Relaxed surfaces of Hf2Ti3Si4 (P41212)

Miller indices refer to the conventional cell with roughly a = 6.8 Å, c = 12.5 Å. A slab's termination, or an adsorbate's site, needn't be the most stable one. Unless it was free, the lattice is the bulk crystal's, which may come from another functional.

A (110) slab (16 Hf, 32 Si and 24 Ti atoms), relaxed in RPBE:
72
Lattice="9.697 0 0 0 12.5549 0 0 0 24.697" pbc="T T F"
Ti 1.625 3.069 7.667
Si 6.566 5.209 7.873
Si 3.089 7.36 7.885
Ti 4.151 4.931 8.325
Ti 5.516 7.65 8.295
Ti 0.627 7.876 8.334
Ti 9.006 4.679 8.368
Si 1.671 5.471 8.597
Si 7.982 7.018 8.679
Si 9.258 2.114 8.897
Si 3.716 2.335 8.901
Si 5.975 10.21 8.922
Si 0.474 10.422 9
Ti 4.865 12.543 9.219
Hf 6.51 2.746 9.27
Hf 3.2 9.821 9.284
Hf 8.018 12.106 9.349
Hf 1.676 0.443 9.362
Hf 8.061 9.066 10.534
Hf 1.641 3.51 10.605
Si 8.502 3.918 10.739
Si 4.473 4.055 10.714
Hf 6.498 5.866 10.72
Ti 0.001 6.285 10.662
Hf 3.17 6.689 10.702
Si 5.215 8.505 10.698
Si 1.188 8.654 10.721
Si 6.482 0.786 11.167
Si 3.244 11.772 11.165
Ti 4.125 1.629 11.547
Ti 5.59 10.927 11.54
Ti 8.939 1.515 11.598
Ti 0.785 11.072 11.596
Si 1.663 0.986 12.07
Si 8.057 11.607 12.059
Ti 3.203 9.42 12.346
Ti 6.494 3.142 12.351
Si 1.64 5.329 12.638
Si 8.034 7.264 12.627
Ti 8.912 4.795 13.101
Ti 0.758 7.793 13.099
Ti 4.107 4.65 13.157
Ti 5.571 7.906 13.15
Si 6.452 5.494 13.532
Si 3.215 7.064 13.53
Ti -0.001 0.008 14.035
Hf 6.527 0.411 13.995
Si 4.481 2.227 13.999
Si 8.509 2.376 13.976
Si 1.195 10.195 13.958
Si 5.224 10.333 13.983
Hf 3.199 12.144 13.977
Hf 8.056 9.787 14.092
Hf 1.636 2.788 14.163
Hf 1.679 5.829 15.348
Hf 8.021 6.721 15.335
Hf 6.497 3.543 15.413
Hf 3.187 9.023 15.427
Ti 4.832 6.266 15.478
Si 9.223 4.144 15.696
Si 3.722 3.933 15.775
Si 0.439 8.392 15.8
Si 5.981 8.612 15.796
Si 1.715 0.74 16.018
Si 8.026 11.749 16.1
Ti 0.691 10.956 16.329
Ti 4.181 1.372 16.402
Ti 9.07 1.599 16.363
Ti 5.546 11.209 16.372
Si 6.608 1.083 16.812
Si 3.131 11.487 16.824
Ti 8.072 9.347 17.03

A (110) slab with O added as an adsorbate (16 Hf, 1 O, 32 Si and 24 Ti atoms), relaxed in RPBE with the first 37 atoms held:
73
Lattice="9.697 0 0 0 12.5549 0 0 0 24.697" pbc="T T F"
Ti 1.625 3.069 6.417
Si 6.566 5.209 6.623
Si 3.089 7.36 6.635
Ti 5.516 7.65 7.045
Ti 9.006 4.679 7.118
Ti 4.151 4.931 7.075
Ti 0.627 7.876 7.084
Si 1.671 5.471 7.347
Si 7.982 7.018 7.429
Si 9.258 2.114 7.647
Si 3.716 2.335 7.651
Si 5.975 10.21 7.672
Si 0.474 10.422 7.75
Hf 6.51 2.746 8.02
Hf 3.2 9.821 8.034
Ti 4.865 12.543 7.969
Hf 1.676 0.443 8.112
Hf 8.018 12.106 8.099
Hf 8.061 9.066 9.284
Hf 1.641 3.51 9.355
Ti 0.001 6.285 9.412
Si 5.215 8.505 9.448
Si 8.502 3.918 9.489
Si 4.473 4.055 9.464
Hf 6.498 5.866 9.47
Hf 3.17 6.689 9.452
Si 1.188 8.654 9.471
Si 6.482 0.786 9.917
Si 3.244 11.772 9.915
Ti 8.939 1.515 10.348
Ti 4.125 1.629 10.297
Ti 5.59 10.927 10.29
Ti 0.785 11.072 10.346
Si 1.663 0.986 10.82
Si 8.057 11.607 10.809
Ti 6.494 3.142 11.101
Ti 3.203 9.42 11.096
Si 1.632 5.315 11.393
Si 8.035 7.258 11.381
Ti 4.103 4.646 11.912
Ti 8.907 4.796 11.857
Ti 0.762 7.789 11.864
Ti 5.571 7.901 11.905
Si 3.216 7.052 12.175
Si 6.449 5.49 12.302
Hf 6.531 0.412 12.744
Si 4.489 2.219 12.748
Si 8.516 2.378 12.724
Si 1.199 10.197 12.711
Si 5.212 10.323 12.73
Hf 3.199 12.144 12.735
Ti 0.002 0.013 12.783
Hf 8.047 9.8 12.828
Hf 1.638 2.776 12.915
Hf 1.758 5.893 14.146
Hf 8.028 6.693 14.099
Hf 6.526 3.534 14.183
Ti 4.779 6.277 14.276
Hf 3.172 8.926 14.252
Si 9.269 4.141 14.45
Si 3.76 3.835 14.472
Si 0.334 8.472 14.468
Si 6.043 8.629 14.488
Si 1.719 0.738 14.775
Si 8.024 11.752 14.845
Ti 9.072 1.594 15.112
Ti 0.687 10.967 15.08
Ti 5.548 11.193 15.117
Ti 4.186 1.332 15.158
O 3.195 7.028 15.207
Si 6.613 1.074 15.567
Si 3.13 11.456 15.582
Ti 8.054 9.358 15.798

A (110) slab with O added as an adsorbate (16 Hf, 1 O, 32 Si and 24 Ti atoms), relaxed in RPBE with the first 37 atoms held:
73
Lattice="9.697 0 0 0 12.5549 0 0 0 24.697" pbc="T T F"
Ti 1.625 3.069 6.417
Si 6.566 5.209 6.623
Si 3.089 7.36 6.635
Ti 5.516 7.65 7.045
Ti 9.006 4.679 7.118
Ti 4.151 4.931 7.075
Ti 0.627 7.876 7.084
Si 1.671 5.471 7.347
Si 7.982 7.018 7.429
Si 9.258 2.114 7.647
Si 3.716 2.335 7.651
Si 5.975 10.21 7.672
Si 0.474 10.422 7.75
Hf 6.51 2.746 8.02
Hf 3.2 9.821 8.034
Ti 4.865 12.543 7.969
Hf 1.676 0.443 8.112
Hf 8.018 12.106 8.099
Hf 8.061 9.066 9.284
Hf 1.641 3.51 9.355
Ti 0.001 6.285 9.412
Si 5.215 8.505 9.448
Si 8.502 3.918 9.489
Si 4.473 4.055 9.464
Hf 6.498 5.866 9.47
Hf 3.17 6.689 9.452
Si 1.188 8.654 9.471
Si 6.482 0.786 9.917
Si 3.244 11.772 9.915
Ti 8.939 1.515 10.348
Ti 4.125 1.629 10.297
Ti 5.59 10.927 10.29
Ti 0.785 11.072 10.346
Si 1.663 0.986 10.82
Si 8.057 11.607 10.809
Ti 6.494 3.142 11.101
Ti 3.203 9.42 11.096
Si 1.641 5.326 11.391
Si 8.032 7.258 11.37
Ti 8.911 4.795 11.845
Ti 0.757 7.804 11.833
Ti 4.108 4.647 11.906
Ti 5.575 7.91 11.909
Si 6.451 5.496 12.281
Si 3.218 7.058 12.276
Hf 6.517 0.425 12.721
Si 8.509 2.383 12.721
Si 5.23 10.328 12.741
Hf 3.201 12.139 12.723
Ti 0.005 0.02 12.782
Si 4.472 2.228 12.751
Hf 8.066 9.776 12.816
Si 1.176 10.2 12.752
Hf 1.632 2.778 12.926
Hf 1.688 5.825 14.099
Hf 8.02 6.712 14.085
Hf 6.497 3.541 14.157
Ti 4.842 6.265 14.237
Hf 3.204 9.004 14.171
Si 9.222 4.149 14.439
Si 0.442 8.378 14.441
Si 3.725 3.929 14.522
Si 5.999 8.606 14.562
Si 8.01 11.803 14.694
Si 1.709 0.713 14.788
Ti 9.064 1.61 15.109
Ti 5.579 11.196 15.134
Ti 4.164 1.366 15.157
Ti 0.648 10.894 15.337
Si 6.606 1.08 15.543
Si 3.157 11.473 15.531
Ti 8.143 9.396 15.902
O 9.464 10.225 16.86
